Relaxed surfaces of LiRh4InGa4 (P4/m)

Miller indices refer to the conventional cell with roughly a = 7.0 Å, c = 2.9 Å. A slab's termination, or an adsorbate's site, needn't be the most stable one. Unless it was free, the lattice is the bulk crystal's, which may come from another functional.

A (210) slab (32 Ga, 8 In, 8 Li and 32 Rh atoms), relaxed in r2SCAN+rVV10:
80
Lattice="5.8228 0 0 0 15.7807 0 0 0 26.9646" pbc="T T F"
Li 0 0.565 7.163
Ga 1.438 12.988 7.57
Ga 4.385 12.988 7.57
Ga 1.478 8.95 8.019
Ga 4.345 8.95 8.019
Rh 2.911 11.032 8.149
Rh 0 10.983 8.161
In 1.447 4.749 8.531
In 4.376 4.749 8.531
Rh 0 7.094 8.815
Rh 2.911 7.067 8.824
Rh 0 2.497 9.125
Rh 2.911 2.547 9.152
Rh 0 14.245 9.197
Ga 1.51 0.482 9.334
Ga 4.313 0.482 9.334
Rh 2.911 14.107 9.313
Ga 1.45 11.817 10.025
Ga 4.373 11.817 10.025
Li 0 9.371 10.478
Li 2.911 9.376 10.478
Ga 1.452 6.945 10.824
Ga 4.371 6.945 10.824
Ga 1.45 2.817 11.138
Ga 4.373 2.817 11.138
Rh 0 4.875 11.389
Rh 2.911 4.869 11.38
Rh 0 0.748 11.592
Rh 2.911 0.751 11.598
In 1.447 14.151 11.699
In 4.375 14.151 11.699
Rh 0 11.645 12.067
Rh 2.911 11.662 12.066
Rh 0 7.661 12.793
Rh 2.911 7.664 12.782
Ga 1.46 9.73 12.841
Ga 4.362 9.73 12.841
Ga 1.463 5.532 13.318
Ga 4.36 5.532 13.318
Li 0 3.159 13.482
Li 2.911 3.154 13.483
Ga 1.449 0.78 13.647
Ga 4.374 0.78 13.647
Ga 1.451 12.363 14.123
Ga 4.372 12.363 14.123
Rh 0 14.429 14.183
Rh 2.911 14.432 14.171
Rh 0 10.431 14.898
Rh 2.911 10.448 14.898
In 1.464 7.942 15.266
In 4.359 7.942 15.266
Rh 0 5.561 15.366
Rh 2.911 5.564 15.373
Rh 0 1.443 15.585
Rh 2.911 1.437 15.575
Ga 1.461 3.495 15.827
Ga 4.361 3.495 15.827
Ga 1.459 15.148 16.141
Ga 4.363 15.148 16.141
Li 0 12.717 16.487
Li 2.911 12.722 16.486
Ga 1.461 10.276 16.94
Ga 4.362 10.276 16.94
Ga 1.402 5.831 17.63
Ga 4.421 5.831 17.63
Rh 0 7.986 17.652
Rh 0 3.765 17.813
Rh 2.911 3.815 17.84
Rh 2.911 7.848 17.767
Rh 0 15.026 18.14
Rh 2.911 14.999 18.149
In 1.464 1.563 18.433
In 4.358 1.563 18.433
Rh 0 11.061 18.816
Rh 2.911 11.11 18.803
Ga 1.434 13.143 18.945
Ga 4.389 13.143 18.945
Ga 1.473 9.105 19.394
Ga 4.35 9.105 19.394
Li 2.911 5.748 19.801

A (210) slab (16 Ga, 4 In, 4 Li and 16 Rh atoms), relaxed in r2SCAN+rVV10 with the first 15 atoms held:
40
Lattice="2.9114 0 0 0 15.7807 0 0 0 26.6226" pbc="T T F"
Ga 1.456 2.814 11.045
Rh 0 4.869 11.212
Rh 0 0.885 11.769
In 1.456 14.203 11.904
Rh 0 11.739 12.039
Rh 0 7.755 12.597
Ga 1.456 9.81 12.763
Ga 1.456 5.593 13.14
Li 0 3.156 13.482
Ga 1.456 0.719 13.824
Ga 1.456 12.283 14.202
Rh 0 14.338 14.368
Rh 0 10.354 14.925
In 1.456 7.89 15.06
Rh 0 5.427 15.196
Li 0 0.142 7.404
Ga 1.456 13.039 7.558
Ga 1.456 8.959 7.947
Rh 0 11.026 8.141
In 1.456 4.68 8.444
Rh 0 7.05 8.665
Rh 0 2.413 9.038
Rh 0 14.084 9.419
Ga 1.456 0.419 9.594
Ga 1.456 11.861 10.008
Li 0 9.416 10.391
Ga 1.456 6.954 10.663
Rh 0 1.37 15.742
Ga 1.456 3.446 15.801
Ga 1.456 15.077 16.309
Li 0 12.636 16.584
Ga 1.456 10.199 16.936
Rh 0 7.884 17.481
Ga 1.456 5.794 17.659
Rh 0 3.748 17.776
Rh 0 14.938 18.304
In 1.456 1.53 18.488
Rh 0 10.967 18.829
Ga 1.456 13.031 19.037
Ga 1.456 8.934 19.281

A (100) slab (16 Ga, 4 In, 4 Li and 16 Rh atoms), relaxed in r2SCAN+rVV10:
40
Lattice="5.8228 0 0 0 7.0574 0 0 0 28.4547" pbc="T T F"
In 1.456 3.917 7.282
Rh 2.918 5.957 8.345
Rh 5.817 5.957 8.345
Ga 1.456 0.866 8.425
Ga 4.367 0.913 8.383
Rh 0.007 2.677 9.404
Rh 2.904 2.677 9.404
Ga 4.367 4.725 9.891
Ga 1.456 4.844 10.009
Li 2.94 0.011 10.749
Li 5.795 0.011 10.749
Ga 1.456 2.332 11.422
Ga 4.367 2.356 11.438
Rh 2.913 4.477 12.017
Rh 5.821 4.477 12.017
Ga 1.456 6.273 13.047
Ga 4.367 6.268 13.053
Rh 0 1.275 13.207
Rh 2.911 1.275 13.207
In 1.456 3.532 14.221
In 4.367 3.525 14.234
Rh 0 5.782 15.248
Rh 2.912 5.782 15.248
Ga 1.456 0.789 15.401
Ga 4.367 0.785 15.408
Rh 0.002 2.581 16.438
Rh 2.91 2.581 16.438
Ga 1.456 4.701 17.016
Ga 4.367 4.725 17.032
Li 0.028 7.046 17.705
Li 2.883 7.046 17.705
Ga 4.367 2.214 18.446
Ga 1.456 2.332 18.564
Rh 2.918 4.38 19.051
Rh 5.816 4.38 19.051
Ga 4.367 6.192 20.03
Rh 0.006 1.1 20.109
Rh 2.905 1.1 20.109
Ga 1.456 6.144 20.072
In 4.367 3.14 21.172

A (310) slab (20 Ga, 5 In, 5 Li and 20 Rh atoms), relaxed in r2SCAN+rVV10:
50
Lattice="2.9114 0 0 0 22.3173 0 0 0 23.725" pbc="T T F"
Ga 1.456 0.249 7.228
In 1.456 4.537 7.156
Ga 1.456 18.495 7.187
Ga 1.456 8.764 7.353
Ga 1.456 12.76 7.447
Li 0 15.386 7.396
Rh 0 20.51 7.369
Rh 0 2.265 7.52
Rh 0 6.795 7.777
Rh 0 10.74 7.885
Rh 0 17.54 9.046
Ga 1.456 2.266 9.52
Rh 0 13.516 9.452
In 1.456 20.166 9.584
Ga 1.456 6.401 9.731
Ga 1.456 15.582 9.709
Rh 0 0.216 9.755
Rh 0 4.284 9.943
Li 0 8.839 9.927
Ga 1.456 11.262 9.862
Ga 1.456 17.946 11.327
Rh 0 6.807 11.765
Rh 0 15.947 11.835
Ga 1.456 22.202 11.765
Li 0 2.232 11.862
Rh 0 10.834 11.89
In 1.456 13.39 11.862
Ga 1.456 4.579 11.96
Rh 0 19.974 11.96
Ga 1.456 8.835 12.398
Rh 0 0.179 13.782
Li 0 17.942 13.798
Ga 1.456 15.519 13.863
Rh 0 4.247 13.97
Ga 1.456 11.199 14.016
Ga 1.456 20.38 13.994
In 1.456 6.615 14.141
Ga 1.456 2.197 14.205
Rh 0 13.265 14.273
Rh 0 9.241 14.679
Rh 0 16.041 15.84
Rh 0 19.986 15.947
Rh 0 2.198 16.205
Li 0 11.395 16.329
Ga 1.456 14.021 16.278
Rh 0 6.271 16.356
Ga 1.456 18.017 16.372
Ga 1.456 4.215 16.497
Ga 1.456 8.286 16.538
In 1.456 22.244 16.569

A (121) slab (20 Ga, 5 In, 5 Li and 20 Rh atoms), relaxed in r2SCAN+rVV10:
50
Lattice="7.6343 0 0 2.2206 8.8758 0 0 0 23.3224" pbc="T T F"
Li 9.713 8.636 7.004
In 4.788 4.284 7.089
Ga 2.677 0.707 7.216
Ga 7.343 2.743 7.227
Rh 7.423 5.319 7.426
Ga 2.28 5.816 7.396
Ga 7.016 7.855 7.352
Rh 5.117 1.532 7.532
Rh 4.537 7.058 7.537
Rh 2.179 3.179 7.657
Li 1.056 1.506 9.446
Ga 3.753 2.466 9.422
Ga 8.545 4.365 9.447
Rh 8.639 7.067 9.36
In 5.966 5.984 9.536
Ga 6.043 0.66 9.596
Rh 6.288 3.223 9.595
Ga 3.42 7.631 9.596
Rh 5.692 8.796 9.605
Rh 3.362 4.95 9.735
Ga 2.06 6.077 11.546
Rh 9.785 8.742 11.485
Rh 4.609 1.645 11.643
Ga 4.887 4.165 11.587
Ga 7.188 2.364 11.736
Li 2.221 3.264 11.661
Rh 7.466 4.884 11.679
In 7.148 7.702 11.661
Ga 2.382 0.452 11.776
Rh 4.511 6.662 11.837
Rh 1.079 1.578 13.587
Rh 5.787 3.306 13.727
Ga 6.032 5.869 13.727
Rh 8.604 6.608 13.718
Ga 3.242 7.773 13.727
In 6.11 0.545 13.787
Ga 3.531 2.164 13.876
Ga 8.322 4.062 13.901
Li 3.385 5.023 13.876
Rh 5.657 8.337 13.962
Rh 2.262 3.349 15.666
Rh 6.959 4.996 15.79
Rh 2.125 8.346 15.785
Ga 2.161 0.713 15.927
Rh 4.652 1.21 15.897
Ga 7.28 7.55 15.971
Ga 4.733 3.786 16.096
Ga 1.764 5.822 16.106
In 7.288 2.244 16.234
Li 4.583 6.768 16.318

A (210) slab (24 Ga, 6 In, 6 Li and 24 Rh atoms), relaxed in RPBE:
60
Lattice="5.9325 0 0 0 16.1559 0 0 0 24.0335" pbc="T T F"
Li 0 0.456 7.244
Ga 1.485 13.39 7.82
Ga 4.448 13.39 7.82
Ga 1.495 9.278 8.016
Ga 4.437 9.278 8.016
Rh 2.966 11.37 8.342
In 1.474 4.911 8.369
In 4.459 4.911 8.369
Rh 0 11.343 8.356
Rh 0 7.316 8.645
Rh 2.966 7.299 8.653
Rh 0 2.606 9.016
Rh 2.966 2.68 9.049
Ga 1.549 0.581 9.387
Ga 4.384 0.581 9.387
Rh 0 14.706 9.403
Rh 2.966 14.565 9.598
Ga 1.486 12.093 10.315
Ga 4.447 12.093 10.315
Li 2.966 9.626 10.547
Li 0 9.628 10.553
Ga 1.478 7.131 10.692
Ga 4.455 7.131 10.692
Ga 1.473 2.985 11.077
Ga 4.459 2.985 11.077
Rh 0 5.057 11.393
Rh 2.966 5.057 11.377
Rh 0 0.884 11.641
Rh 2.966 0.907 11.65
In 1.483 14.54 12.017
In 4.449 14.54 12.017
Rh 0 12.018 12.384
Rh 2.966 12.041 12.393
Rh 2.966 7.868 12.641
Rh 0 7.868 12.656
Ga 1.493 9.94 12.956
Ga 4.44 9.94 12.956
Ga 1.489 5.794 13.341
Ga 4.444 5.794 13.341
Li 0 3.299 13.487
Li 2.966 3.296 13.481
Ga 1.481 0.832 13.719
Ga 4.452 0.832 13.719
Rh 0 14.516 14.436
Ga 1.417 12.343 14.647
Ga 4.515 12.343 14.647
Rh 2.966 14.375 14.63
Rh 0 10.244 14.985
Rh 2.966 10.319 15.017
Rh 0 5.626 15.381
Rh 2.966 5.609 15.388
Rh 0 1.555 15.692
Rh 2.966 1.582 15.677
In 1.492 8.013 15.665
In 4.44 8.013 15.665
Ga 1.471 3.647 16.017
Ga 4.461 3.647 16.017
Ga 1.481 15.691 16.213
Ga 4.451 15.691 16.213
Li 2.966 12.469 16.789

A (210) slab with H added as an adsorbate (24 Ga, 1 H, 6 In, 6 Li and 24 Rh atoms), relaxed in RPBE with the first 39 atoms held:
61
Lattice="5.9325 0 0 0 16.1559 0 0 0 24.0335" pbc="T T F"
Li 0 0.456 5.994
Ga 1.485 13.39 6.57
Ga 4.448 13.39 6.57
Ga 1.495 9.278 6.766
Ga 4.437 9.278 6.766
In 1.474 4.911 7.119
In 4.459 4.911 7.119
Rh 0 11.343 7.106
Rh 2.966 11.37 7.092
Rh 0 7.316 7.395
Rh 2.966 7.299 7.403
Rh 0 2.606 7.766
Rh 2.966 2.68 7.799
Ga 1.549 0.581 8.137
Ga 4.384 0.581 8.137
Rh 0 14.706 8.153
Rh 2.966 14.565 8.348
Ga 1.486 12.093 9.065
Ga 4.447 12.093 9.065
Li 0 9.628 9.303
Li 2.966 9.626 9.297
Ga 1.478 7.131 9.442
Ga 4.455 7.131 9.442
Ga 1.473 2.985 9.827
Ga 4.459 2.985 9.827
Rh 0 5.057 10.143
Rh 2.966 5.057 10.127
Rh 0 0.884 10.391
Rh 2.966 0.907 10.4
In 1.483 14.54 10.767
In 4.449 14.54 10.767
Rh 0 12.018 11.134
Rh 2.966 12.041 11.143
Rh 0 7.868 11.406
Rh 2.966 7.868 11.391
Ga 1.493 9.94 11.706
Ga 4.44 9.94 11.706
Ga 1.489 5.794 12.091
Ga 4.444 5.794 12.091
Li 0 3.292 12.236
Li 2.966 3.291 12.228
Ga 1.48 0.824 12.473
Ga 4.453 0.824 12.473
Rh 0 14.57 13.181
Ga 1.412 12.388 13.365
Ga 4.52 12.388 13.365
Rh 2.966 14.406 13.396
Rh 0 10.263 13.726
Rh 2.966 10.376 13.857
Rh 0 5.62 14.129
Rh 2.966 5.622 14.14
Rh 2.966 1.577 14.433
In 1.489 8.006 14.362
In 4.443 8.006 14.362
Rh 0 1.555 14.451
Ga 1.477 3.645 14.756
Ga 4.456 3.645 14.756
Ga 1.482 15.7 14.996
Ga 4.45 15.7 14.996
H 2.966 10.473 15.475
Li 2.966 12.484 15.537

A (210) slab with H added as an adsorbate (24 Ga, 1 H, 6 In, 6 Li and 24 Rh atoms), relaxed in RPBE with the first 39 atoms held:
61
Lattice="5.9325 0 0 0 16.1559 0 0 0 24.0335" pbc="T T F"
Li 0 0.456 5.994
Ga 1.485 13.39 6.57
Ga 4.448 13.39 6.57
Ga 1.495 9.278 6.766
Ga 4.437 9.278 6.766
In 1.474 4.911 7.119
In 4.459 4.911 7.119
Rh 0 11.343 7.106
Rh 2.966 11.37 7.092
Rh 0 7.316 7.395
Rh 2.966 7.299 7.403
Rh 0 2.606 7.766
Rh 2.966 2.68 7.799
Ga 1.549 0.581 8.137
Ga 4.384 0.581 8.137
Rh 0 14.706 8.153
Rh 2.966 14.565 8.348
Ga 1.486 12.093 9.065
Ga 4.447 12.093 9.065
Li 0 9.628 9.303
Li 2.966 9.626 9.297
Ga 1.478 7.131 9.442
Ga 4.455 7.131 9.442
Ga 1.473 2.985 9.827
Ga 4.459 2.985 9.827
Rh 0 5.057 10.143
Rh 2.966 5.057 10.127
Rh 0 0.884 10.391
Rh 2.966 0.907 10.4
In 1.483 14.54 10.767
In 4.449 14.54 10.767
Rh 0 12.018 11.134
Rh 2.966 12.041 11.143
Rh 0 7.868 11.406
Rh 2.966 7.868 11.391
Ga 1.493 9.94 11.706
Ga 4.44 9.94 11.706
Ga 1.489 5.794 12.091
Ga 4.444 5.794 12.091
Li 2.967 3.288 12.229
Li 5.93 3.292 12.234
Ga 1.481 0.824 12.476
Ga 4.45 0.824 12.474
Rh 0.002 14.568 13.181
Ga 4.511 12.423 13.274
Ga 1.408 12.37 13.426
Rh 2.953 14.404 13.409
Rh 5.895 10.273 13.799
Rh 3.007 10.369 13.857
Rh 0.008 5.619 14.129
Rh 2.955 5.608 14.14
In 4.436 7.949 14.285
Rh 2.965 1.573 14.436
Rh 5.929 1.556 14.45
In 1.489 8.032 14.477
Ga 1.473 3.634 14.755
Ga 4.455 3.645 14.757
H 4.432 10.527 14.886
Ga 1.471 15.706 15.007
Ga 4.452 15.699 14.995
Li 3.057 12.542 15.527

A (210) slab with H added as an adsorbate (24 Ga, 1 H, 6 In, 6 Li and 24 Rh atoms), relaxed in RPBE with the first 39 atoms held:
61
Lattice="5.9325 0 0 0 16.1559 0 0 0 24.0335" pbc="T T F"
Li 0 0.456 5.994
Ga 1.485 13.39 6.57
Ga 4.448 13.39 6.57
Ga 1.495 9.278 6.766
Ga 4.437 9.278 6.766
In 1.474 4.911 7.119
In 4.459 4.911 7.119
Rh 0 11.343 7.106
Rh 2.966 11.37 7.092
Rh 0 7.316 7.395
Rh 2.966 7.299 7.403
Rh 0 2.606 7.766
Rh 2.966 2.68 7.799
Ga 1.549 0.581 8.137
Ga 4.384 0.581 8.137
Rh 0 14.706 8.153
Rh 2.966 14.565 8.348
Ga 1.486 12.093 9.065
Ga 4.447 12.093 9.065
Li 0 9.628 9.303
Li 2.966 9.626 9.297
Ga 1.478 7.131 9.442
Ga 4.455 7.131 9.442
Ga 1.473 2.985 9.827
Ga 4.459 2.985 9.827
Rh 0 5.057 10.143
Rh 2.966 5.057 10.127
Rh 0 0.884 10.391
Rh 2.966 0.907 10.4
In 1.483 14.54 10.767
In 4.449 14.54 10.767
Rh 0 12.018 11.134
Rh 2.966 12.041 11.143
Rh 0 7.868 11.406
Rh 2.966 7.868 11.391
Ga 1.493 9.94 11.706
Ga 4.44 9.94 11.706
Ga 1.489 5.794 12.091
Ga 4.444 5.794 12.091
Li 2.977 3.277 12.222
Li 5.918 3.278 12.229
Ga 1.475 0.817 12.463
Ga 4.448 0.759 12.496
Rh 5.912 14.551 13.195
Rh 2.963 14.494 13.283
Ga 4.492 12.387 13.389
Ga 1.461 12.402 13.482
Rh 0.008 10.29 13.723
Rh 2.97 10.343 13.747
Rh 2.965 5.599 14.135
Rh 5.932 5.605 14.128
Rh 2.968 1.534 14.419
Rh 5.915 1.526 14.434
In 1.491 8.022 14.397
In 4.446 8.021 14.382
Ga 1.476 3.611 14.74
Ga 4.448 3.62 14.763
Ga 1.465 15.699 14.949
Ga 4.46 15.649 15.144
Li 3.408 13.249 15.704
H 4.334 14.752 16.531
